Relaxed structures from a DFT study of Fe on Ga's site at the Ga core of the 30° Shockley partial in GaAs (F-43m)

They can include metastable forms and reference structures, such as a clean host or a free molecule. Learned potentials proposed many of the starting structures, and made any amorphous part.

The defect in the perfect supercell (As288FeGa287, charge -2, net moment 3 μB), relaxed in r2SCAN:
576
Lattice="20.8284 -19.6372 0 20.8284 19.6372 0 0 0 16.0337" pbc="T T T"
As 20.824 -17.185 0
Ga 23.137 -16.366 0
As 16.198 -13.908 0
As 23.139 -13.911 0
Ga 18.512 -13.091 0
Ga 25.454 -13.09 -0.001
As 11.57 -10.634 0
As 18.512 -10.636 0
As 25.454 -10.638 0.001
Ga 13.884 -9.816 0
Ga 20.828 -9.819 0
As 13.884 -7.361 0
As 20.827 -7.364 0
As 27.765 -7.364 0.006
Ga 9.255 -6.542 -0.001
Ga 16.199 -6.543 0
Ga 23.144 -6.549 0
As 9.256 -4.087 0
As 16.2 -4.089 0
As 23.147 -4.093 0
Ga 4.62 -3.272 -0.001
Ga 11.57 -3.267 0
Ga 18.517 -3.273 0
As 4.625 -0.818 0
As 11.571 -0.814 0
As 18.517 -0.819 -0.001
As 25.464 -0.823 -0.001
As 32.396 -0.814 0.006
Ga 6.939 0.004 0
Ga 13.886 0.008 -0.001
Ga 20.833 -0.001 -0.001
Ga 41.645 -0.006 0
As 6.942 2.457 -0.001
As 13.886 2.46 -0.001
As 20.831 2.453 -0.001
As 27.774 2.451 0
As 34.713 2.456 0.001
Ga 9.257 3.284 0
Ga 16.201 3.281 -0.001
Ga 23.146 3.271 -0.001
Ga 30.088 3.273 0
Ga 37.025 3.272 -0.001
As 23.143 5.726 -0.001
As 30.085 5.73 0
Ga 25.457 6.545 0
Ga 32.399 6.547 0
Ga 18.51 6.553 0
As 25.456 9.001 -0.001
Ga 20.819 9.82 0
Ga 27.769 9.821 -0.001
Ga 13.897 9.878 0.016
As 27.77 12.276 -0.001
Ga 16.146 13.06 0.015
Ga 23.133 13.089 -0.001
As 23.137 15.545 -0.001
Ga 19.665 -16.368 2.003
As 19.668 -13.911 2.004
As 26.615 -13.907 2.003
Ga 15.04 -13.091 2.004
Ga 21.982 -13.092 2.004
As 15.04 -10.635 2.005
As 21.983 -10.638 2.005
As 28.934 -10.631 2
Ga 10.412 -9.816 2.004
Ga 17.355 -9.818 2.004
Ga 24.299 -9.819 2.004
As 10.413 -7.361 2.003
As 17.355 -7.363 2.004
As 24.294 -7.365 2.008
As 31.254 -7.355 1.987
Ga 26.614 -6.552 2.002
Ga 33.6 -6.577 1.963
Ga 12.727 -6.542 2.004
Ga 19.671 -6.547 2.004
As 5.783 -4.089 2.003
As 12.728 -4.087 2.004
As 19.674 -4.092 2.004
As 26.622 -4.095 2.004
As 33.551 -4.106 1.987
Ga 8.096 -3.269 2.004
Ga 15.043 -3.269 2.004
Ga 21.991 -3.276 2.004
Ga 28.949 -3.288 1.987
Ga 35.86 -3.292 1.988
As 1.153 -0.82 2.004
As 8.099 -0.815 2.004
As 15.043 -0.815 2.003
As 21.99 -0.821 2.003
As 28.934 -0.825 2.004
As 35.866 -0.828 2
Ga 3.465 0 2.004
Ga 10.413 0.007 2.004
Ga 17.36 0.002 2.003
Ga 24.308 -0.005 2.003
Ga 31.248 0.001 2.002
Ga 38.175 -0.009 2.001
As 3.47 2.455 2.004
As 10.415 2.459 2.004
As 17.359 2.454 2.003
As 24.303 2.452 2.003
As 31.24 2.459 2.008
As 38.181 2.45 2.003
Ga 5.784 3.277 2.003
Ga 12.73 3.284 2.004
Ga 19.673 3.274 2.003
Ga 26.619 3.269 2.003
Ga 33.556 3.272 2.004
As 12.73 5.733 2.001
As 19.672 5.727 2.002
As 26.615 5.726 2.004
As 33.555 5.729 2.005
Ga 15.048 6.549 2.009
Ga 21.985 6.546 2.004
Ga 28.928 6.547 2.004
Ga 8.103 6.556 2
As 15.046 8.991 2.005
As 21.985 9 2.002
As 28.927 9.003 2.004
Ga 10.428 9.834 1.988
Ga 17.353 9.821 2.009
Ga 24.297 9.819 2.004
As 17.366 12.272 2.005
As 24.299 12.274 2.003
Ga 19.668 13.085 2.009
Ga 26.61 13.094 2.003
As 19.666 15.542 2.001
Ga 21.975 16.36 2.004
As 20.825 -17.185 4.008
Ga 23.138 -16.364 4.008
As 16.197 -13.911 4.008
As 23.142 -13.909 4.008
Ga 18.51 -13.093 4.008
Ga 25.458 -13.088 4.008
As 11.569 -10.634 4.009
As 18.511 -10.637 4.009
As 25.459 -10.635 4.008
Ga 13.883 -9.817 4.008
Ga 20.827 -9.82 4.009
Ga 27.779 -9.816 4.004
As 13.883 -7.361 4.008
As 20.825 -7.365 4.01
As 27.777 -7.362 4.006
Ga 30.105 -6.556 3.991
Ga 9.256 -6.542 4.008
Ga 16.198 -6.544 4.008
Ga 23.142 -6.549 4.01
As 9.256 -4.087 4.008
As 16.2 -4.089 4.008
As 23.146 -4.093 4.009
As 30.092 -4.097 4.004
As 37.022 -4.098 4.003
Ga 4.623 -3.271 4.008
Ga 11.57 -3.268 4.008
Ga 18.517 -3.273 4.008
Ga 25.467 -3.279 4.006
Ga 32.414 -3.289 3.991
As 4.627 -0.816 4.008
As 11.571 -0.814 4.008
As 18.517 -0.82 4.007
As 25.461 -0.822 4.009
As 32.399 -0.826 4.006
As 39.337 -0.824 4.007
Ga 6.94 0.005 4.008
Ga 13.886 0.006 4.008
Ga 20.833 -0.002 4.007
Ga 27.78 -0.008 4.006
Ga 34.712 -0.011 4.004
As 34.711 2.45 4.008
As 6.943 2.458 4.008
As 13.887 2.457 4.008
As 20.831 2.452 4.007
As 27.773 2.451 4.009
Ga 9.258 3.282 4.008
Ga 16.204 3.272 4.01
Ga 23.147 3.271 4.008
Ga 30.087 3.275 4.01
Ga 37.024 3.268 4.008
As 9.26 5.734 4.007
As 16.205 5.72 4.011
As 23.145 5.725 4.007
As 30.083 5.731 4.01
Ga 18.517 6.545 4.01
Ga 25.458 6.545 4.008
Ga 32.398 6.547 4.009
Ga 11.578 6.558 4.006
As 11.575 9.007 4.003
As 18.519 8.997 4.009
As 25.458 9 4.007
Ga 13.896 9.822 4.005
Ga 20.829 9.817 4.01
Ga 27.77 9.822 4.007
As 13.885 12.273 4.01
As 20.836 12.271 4.011
As 27.772 12.276 4.007
Ga 16.199 13.079 4.005
Ga 23.144 13.09 4.01
As 23.141 15.546 4.008
Ga 18.504 16.354 4.006
Ga 20.82 19.632 4.008
Ga 19.666 -16.368 6.012
As 19.669 -13.911 6.013
As 26.616 -13.906 6.013
Ga 15.039 -13.093 6.012
Ga 21.984 -13.092 6.013
As 15.039 -10.636 6.013
As 21.985 -10.637 6.013
As 28.934 -10.632 6.013
Ga 10.412 -9.815 6.012
Ga 17.354 -9.819 6.013
Ga 24.303 -9.818 6.013
As 10.413 -7.36 6.013
As 17.352 -7.363 6.013
As 24.302 -7.364 6.013
As 31.246 -7.361 6.013
Ga 26.625 -6.551 6.013
Ga 33.57 -6.556 6.013
Ga 12.726 -6.542 6.013
Ga 19.668 -6.546 6.013
As 5.785 -4.088 6.013
As 12.727 -4.088 6.013
As 19.672 -4.092 6.013
As 26.621 -4.094 6.013
As 33.554 -4.097 6.013
Ga 8.097 -3.268 6.012
Ga 15.043 -3.27 6.013
Ga 21.99 -3.275 6.013
Ga 28.944 -3.285 6.013
Ga 35.869 -3.288 6.012
As 1.153 -0.82 6.013
As 8.099 -0.814 6.013
As 15.044 -0.817 6.013
As 21.989 -0.82 6.013
As 28.932 -0.825 6.013
As 35.867 -0.826 6.013
Ga 3.466 0 6.013
Ga 10.414 0.007 6.013
Ga 17.361 -0.003 6.013
Ga 24.306 -0.004 6.013
Ga 31.25 -0.01 6.013
Ga 38.178 -0.009 6.012
As 17.362 2.448 6.013
As 3.47 2.456 6.013
As 10.415 2.46 6.013
As 24.302 2.452 6.013
As 31.242 2.451 6.013
As 38.181 2.45 6.013
Ga 5.785 3.278 6.013
Ga 12.731 3.281 6.013
Ga 19.675 3.271 6.013
Ga 26.618 3.27 6.013
Ga 33.556 3.268 6.013
As 12.731 5.732 6.013
As 19.676 5.723 6.013
As 26.615 5.727 6.013
As 33.554 5.726 6.013
Ga 15.048 6.548 6.013
Ga 21.988 6.544 6.013
Ga 8.105 6.554 6.013
Ga 28.927 6.55 6.013
As 15.046 8.997 6.013
As 21.99 8.998 6.013
As 28.927 9.005 6.013
Ga 10.427 9.824 6.013
Ga 17.359 9.817 6.012
Ga 24.301 9.818 6.013
As 17.361 12.271 6.012
As 24.307 12.273 6.013
Ga 19.671 13.086 6.013
Ga 26.616 13.094 6.013
As 19.668 15.543 6.013
Ga 21.978 16.36 6.012
As 20.825 -17.185 8.017
Ga 23.138 -16.364 8.017
As 16.197 -13.911 8.017
As 23.142 -13.909 8.017
Ga 18.51 -13.093 8.017
Ga 25.458 -13.088 8.018
As 11.569 -10.634 8.016
As 18.511 -10.637 8.016
As 25.459 -10.635 8.017
Ga 13.883 -9.817 8.017
Ga 20.827 -9.82 8.016
Ga 27.779 -9.816 8.021
As 13.883 -7.361 8.017
As 20.825 -7.365 8.015
As 27.777 -7.362 8.019
Ga 30.105 -6.556 8.034
Ga 9.256 -6.542 8.017
Ga 16.198 -6.544 8.017
Ga 23.142 -6.548 8.015
As 9.256 -4.087 8.017
As 16.2 -4.089 8.017
As 23.146 -4.093 8.016
As 30.092 -4.097 8.021
As 37.022 -4.098 8.022
Ga 4.623 -3.271 8.017
Ga 11.57 -3.268 8.017
Ga 18.517 -3.273 8.017
Ga 25.467 -3.279 8.019
Ga 32.414 -3.289 8.034
As 4.627 -0.816 8.017
As 11.571 -0.814 8.017
As 18.517 -0.82 8.018
As 25.461 -0.822 8.017
As 32.399 -0.826 8.019
As 39.337 -0.824 8.018
Ga 6.94 0.005 8.017
Ga 13.886 0.006 8.017
Ga 20.833 -0.002 8.018
Ga 27.78 -0.008 8.019
Ga 34.712 -0.011 8.021
As 34.711 2.45 8.017
As 6.943 2.459 8.017
As 13.887 2.457 8.017
As 20.831 2.452 8.018
As 27.773 2.451 8.016
Ga 9.258 3.282 8.017
Ga 16.204 3.272 8.015
Ga 23.146 3.271 8.018
Ga 30.087 3.275 8.015
Ga 37.024 3.268 8.017
As 9.26 5.734 8.018
As 16.205 5.72 8.015
As 23.145 5.725 8.018
As 30.083 5.731 8.015
Ga 18.517 6.545 8.016
Ga 25.458 6.545 8.017
Ga 32.398 6.547 8.016
Ga 11.578 6.558 8.019
As 11.576 9.007 8.022
As 18.519 8.997 8.016
As 25.458 9 8.018
Ga 13.896 9.822 8.019
Ga 20.829 9.817 8.015
Ga 27.77 9.822 8.018
As 13.885 12.273 8.015
As 20.836 12.271 8.014
As 27.772 12.276 8.018
Ga 16.2 13.079 8.019
Ga 23.144 13.09 8.015
As 23.14 15.546 8.017
Ga 18.504 16.354 8.019
Ga 20.82 19.632 8.017
Ga 19.665 -16.368 10.021
As 19.668 -13.911 10.021
As 26.615 -13.907 10.022
Ga 15.04 -13.091 10.021
Ga 21.982 -13.092 10.021
As 15.04 -10.635 10.02
As 21.983 -10.638 10.02
As 28.934 -10.63 10.025
Ga 10.412 -9.816 10.021
Ga 17.355 -9.818 10.021
Ga 24.299 -9.819 10.021
As 10.413 -7.361 10.021
As 17.355 -7.363 10.021
As 24.294 -7.365 10.017
As 31.254 -7.355 10.038
Ga 26.614 -6.552 10.023
Ga 12.727 -6.542 10.021
Ga 19.671 -6.547 10.021
As 5.783 -4.089 10.021
As 12.728 -4.087 10.021
As 19.674 -4.092 10.021
As 26.622 -4.095 10.021
As 33.551 -4.106 10.038
Ga 8.096 -3.269 10.021
Ga 15.043 -3.269 10.021
Ga 21.991 -3.276 10.021
Ga 28.949 -3.288 10.038
Ga 35.86 -3.292 10.037
As 1.153 -0.82 10.021
As 8.099 -0.815 10.021
As 15.043 -0.815 10.022
As 21.99 -0.821 10.022
As 28.934 -0.825 10.021
As 35.866 -0.828 10.025
Ga 3.465 0 10.021
Ga 10.413 0.007 10.021
Ga 17.36 0.002 10.022
Ga 24.308 -0.005 10.023
Ga 31.248 0.001 10.023
Ga 38.175 -0.009 10.024
As 3.47 2.455 10.021
As 10.415 2.459 10.021
As 17.359 2.454 10.022
As 24.303 2.452 10.022
As 31.24 2.459 10.017
As 38.181 2.45 10.021
Ga 5.784 3.278 10.021
Ga 12.73 3.284 10.021
Ga 19.673 3.274 10.022
Ga 26.619 3.269 10.022
Ga 33.556 3.272 10.021
As 12.73 5.733 10.024
As 19.672 5.727 10.023
As 26.615 5.726 10.021
As 33.555 5.729 10.02
Ga 15.048 6.55 10.016
Ga 21.985 6.546 10.021
Ga 28.928 6.547 10.021
Ga 8.103 6.556 10.025
As 15.046 8.991 10.02
As 21.985 9 10.023
As 28.927 9.003 10.021
Ga 10.428 9.834 10.037
Ga 17.353 9.821 10.017
Ga 24.297 9.819 10.021
As 17.366 12.272 10.02
As 24.299 12.274 10.022
Ga 19.668 13.085 10.016
Ga 26.61 13.094 10.022
As 19.666 15.542 10.024
Ga 21.975 16.36 10.021
Ga 33.6 -6.577 10.062
As 20.824 -17.185 12.025
Ga 23.137 -16.366 12.025
As 16.198 -13.908 12.025
As 23.139 -13.911 12.025
Ga 18.512 -13.091 12.025
Ga 25.454 -13.09 12.026
As 11.57 -10.634 12.025
As 18.512 -10.636 12.025
As 25.454 -10.638 12.024
Ga 13.884 -9.816 12.025
Ga 20.828 -9.819 12.025
Ga 27.772 -9.815 12.031
As 13.884 -7.361 12.025
As 20.827 -7.364 12.025
As 27.766 -7.364 12.019
Ga 9.255 -6.542 12.025
Ga 16.199 -6.543 12.025
Ga 23.144 -6.549 12.025
As 9.255 -4.087 12.025
As 16.2 -4.089 12.025
As 23.147 -4.093 12.025
As 30.105 -4.106 12.029
As 37.014 -4.106 12.038
Ga 4.621 -3.272 12.025
Ga 11.57 -3.267 12.025
Ga 18.517 -3.273 12.025
Ga 25.469 -3.281 12.028
As 4.625 -0.818 12.025
As 11.571 -0.814 12.025
As 18.517 -0.819 12.026
As 25.464 -0.823 12.026
As 32.397 -0.814 12.019
As 39.336 -0.825 12.027
Ga 6.939 0.004 12.025
Ga 13.886 0.008 12.025
Ga 20.833 -0.001 12.026
Ga 27.783 -0.008 12.028
Ga 34.709 -0.003 12.031
Ga 41.645 -0.006 12.025
As 6.942 2.457 12.025
As 13.886 2.46 12.026
As 20.831 2.453 12.026
As 27.774 2.451 12.025
As 34.713 2.456 12.024
Ga 9.257 3.284 12.025
Ga 16.201 3.281 12.026
Ga 23.146 3.271 12.026
Ga 30.088 3.273 12.025
Ga 37.025 3.272 12.026
As 9.26 5.734 12.027
As 16.198 5.731 12.028
As 23.143 5.726 12.026
As 30.085 5.73 12.025
Ga 25.457 6.545 12.025
Ga 32.399 6.547 12.025
Ga 11.574 6.576 12.028
Ga 18.511 6.553 12.025
As 11.58 9.017 12.038
As 18.508 9.004 12.027
As 25.456 9.001 12.026
Ga 20.819 9.82 12.025
Ga 27.769 9.821 12.025
Ga 13.897 9.879 12.009
As 20.824 12.274 12.028
As 27.77 12.276 12.026
Ga 16.146 13.06 12.009
Ga 23.133 13.089 12.026
As 23.137 15.545 12.026
Ga 18.485 16.35 12.027
Ga 30.102 -6.577 12.078
Ga 32.433 -3.279 12.078
As 13.847 12.299 12.095
Ga 19.668 -16.362 14.029
As 19.67 -13.907 14.029
As 26.608 -13.915 14.029
Ga 15.041 -13.091 14.029
Ga 21.984 -13.09 14.029
As 15.041 -10.635 14.029
As 21.984 -10.636 14.029
As 28.925 -10.644 14.029
Ga 10.412 -9.816 14.029
Ga 17.356 -9.818 14.029
Ga 24.301 -9.819 14.029
Ga 31.226 -9.758 14.029
As 10.413 -7.361 14.029
As 17.356 -7.362 14.029
As 24.298 -7.365 14.029
As 31.32 -7.337 14.03
Ga 26.62 -6.555 14.029
Ga 12.727 -6.542 14.029
Ga 19.672 -6.546 14.029
Fe 33.556 -6.547 14.03
As 33.556 -4.175 14.03
As 5.783 -4.089 14.029
As 12.728 -4.087 14.029
As 19.674 -4.092 14.029
As 26.625 -4.097 14.029
Ga 8.096 -3.268 14.029
Ga 15.043 -3.269 14.029
Ga 21.992 -3.276 14.029
Ga 28.953 -3.291 14.029
Ga 35.807 -3.279 14.029
As 1.15 -0.823 14.029
As 8.099 -0.815 14.029
As 15.043 -0.815 14.029
As 21.99 -0.821 14.029
As 28.937 -0.827 14.029
As 35.875 -0.815 14.029
Ga 3.462 -0.003 14.029
Ga 10.413 0.009 14.029
Ga 17.36 0.003 14.029
Ga 24.308 -0.005 14.029
Ga 31.253 -0.002 14.029
Ga 38.177 0.002 14.029
As 3.466 2.451 14.029
As 10.415 2.461 14.029
As 17.358 2.455 14.029
As 24.303 2.452 14.029
As 31.242 2.457 14.029
As 38.186 2.459 14.029
Ga 5.779 3.272 14.029
Ga 12.729 3.289 14.029
Ga 19.673 3.276 14.029
Ga 26.619 3.27 14.029
Ga 33.556 3.272 14.029
As 12.729 5.738 14.029
As 19.67 5.729 14.029
As 26.615 5.726 14.029
As 33.555 5.729 14.029
Ga 21.983 6.547 14.029
Ga 28.928 6.547 14.029
Ga 8.094 6.551 14.029
Ga 15.041 6.574 14.029
As 15.028 9.015 14.029
As 21.983 9.001 14.029
As 28.927 9.003 14.029
Ga 17.337 9.832 14.029
Ga 24.295 9.819 14.029
As 17.337 12.28 14.029
As 24.298 12.274 14.029
Ga 19.642 13.083 14.029
Ga 26.609 13.093 14.029
As 19.66 15.54 14.029
Ga 21.969 16.358 14.029
Ga 27.772 -9.815 16.027
Ga 30.101 -6.577 15.981
As 30.105 -4.106 16.03
As 37.014 -4.106 16.02
Ga 25.469 -3.281 16.031
Ga 32.433 -3.279 15.98
As 39.336 -0.825 16.032
Ga 27.783 -0.008 16.031
Ga 34.709 -0.003 16.027
As 9.26 5.733 16.032
As 16.198 5.731 16.031
Ga 11.574 6.576 16.031
As 11.58 9.017 16.02
As 18.508 9.004 16.031
As 13.848 12.299 15.964
As 20.824 12.274 16.031
Ga 18.485 16.35 16.031
